Relaxed surfaces of LaSn3 (Pm-3m)

Miller indices refer to the conventional cell with roughly a = 4.8 Å. A slab's termination, or an adsorbate's site, needn't be the most stable one. Unless it was free, the lattice is the bulk crystal's, which may come from another functional.

A (111) slab with F added as an adsorbate (1 F, 4 La and 12 Sn atoms), relaxed in RPBE with the first 8 atoms held:
17
Lattice="6.8799 0 0 3.44 5.9582 0 0 0 24.0661" pbc="T T F"
Sn 1.582 0.913 6.578
Sn 5.298 0.913 6.578
Sn 3.44 4.131 6.578
La 6.88 3.972 6.776
Sn 6.88 1.891 9.316
Sn 5.077 5.013 9.316
Sn 8.682 5.013 9.316
La 3.44 1.986 9.449
La 10.31 5.953 12.088
Sn 3.43 0.043 12.294
Sn 1.752 2.949 12.294
Sn 5.128 2.96 12.29
Sn 1.855 1.071 14.916
Sn 5.009 1.076 14.91
Sn 3.436 3.8 14.91
La 6.877 3.97 15.315
F 6.885 3.975 17.397

A (111) slab (4 La and 12 Sn atoms), relaxed in RPBE with the first 8 atoms held:
16
Lattice="6.8799 0 0 3.44 5.9582 0 0 0 24.0661" pbc="T T F"
Sn 1.582 0.913 6.578
Sn 5.298 0.913 6.578
Sn 3.44 4.131 6.578
La 6.88 3.972 6.776
Sn 6.88 1.891 9.316
Sn 5.077 5.013 9.316
Sn 8.682 5.013 9.316
La 3.44 1.986 9.449
La 0 0 12.115
Sn 3.44 0.087 12.214
Sn 1.795 2.936 12.214
Sn 5.085 2.936 12.214
La 6.88 3.972 14.761
Sn 1.881 1.086 14.95
Sn 4.999 1.086 14.951
Sn 3.441 3.786 14.951
